Relaxed surfaces of Ba5O4 (I4/m)

Miller indices refer to the conventional cell with roughly a = 8.9 Å, c = 5.6 Å. A slab's termination, or an adsorbate's site, needn't be the most stable one. Unless it was free, the lattice is the bulk crystal's, which may come from another functional.

A (130) slab (20 Ba and 16 O atoms), relaxed in r2SCAN with the first 18 atoms held:
36
Lattice="5.5709 0 0 2.7855 14.0176 0 0 0 24.514" pbc="T T F"
Ba 2.785 8.468 10.704
O 2.785 11.212 10.844
Ba 2.785 13.866 10.798
O 2.785 0.011 10.853
Ba 2.785 2.804 10.855
O 2.785 5.596 10.858
Ba 5.571 5.759 10.913
O 5.571 8.413 10.867
Ba 5.571 11.157 11.007
Ba 2.785 0.057 13.507
O 2.785 2.801 13.647
Ba 2.785 5.455 13.601
O 0 0.002 13.67
O 5.571 5.618 13.657
Ba 5.571 8.411 13.659
O 5.571 11.203 13.661
Ba 2.785 11.366 13.716
Ba 5.571 2.746 13.81
Ba 5.571 2.859 7.76
Ba 5.571 8.173 7.913
Ba 2.785 11.144 8.028
Ba 2.785 0.279 8.093
Ba 2.785 5.5 8.154
O 2.785 8.561 8.23
O 5.571 0.313 8.301
O 2.785 2.882 8.272
O 5.571 5.674 8.308
O 2.785 5.54 16.206
O 5.571 8.332 16.242
O 2.785 10.901 16.213
O 5.571 2.653 16.284
Ba 5.571 5.714 16.36
Ba 5.571 10.935 16.421
Ba 5.571 0.07 16.486
Ba 2.785 3.041 16.601
Ba 2.785 8.355 16.754
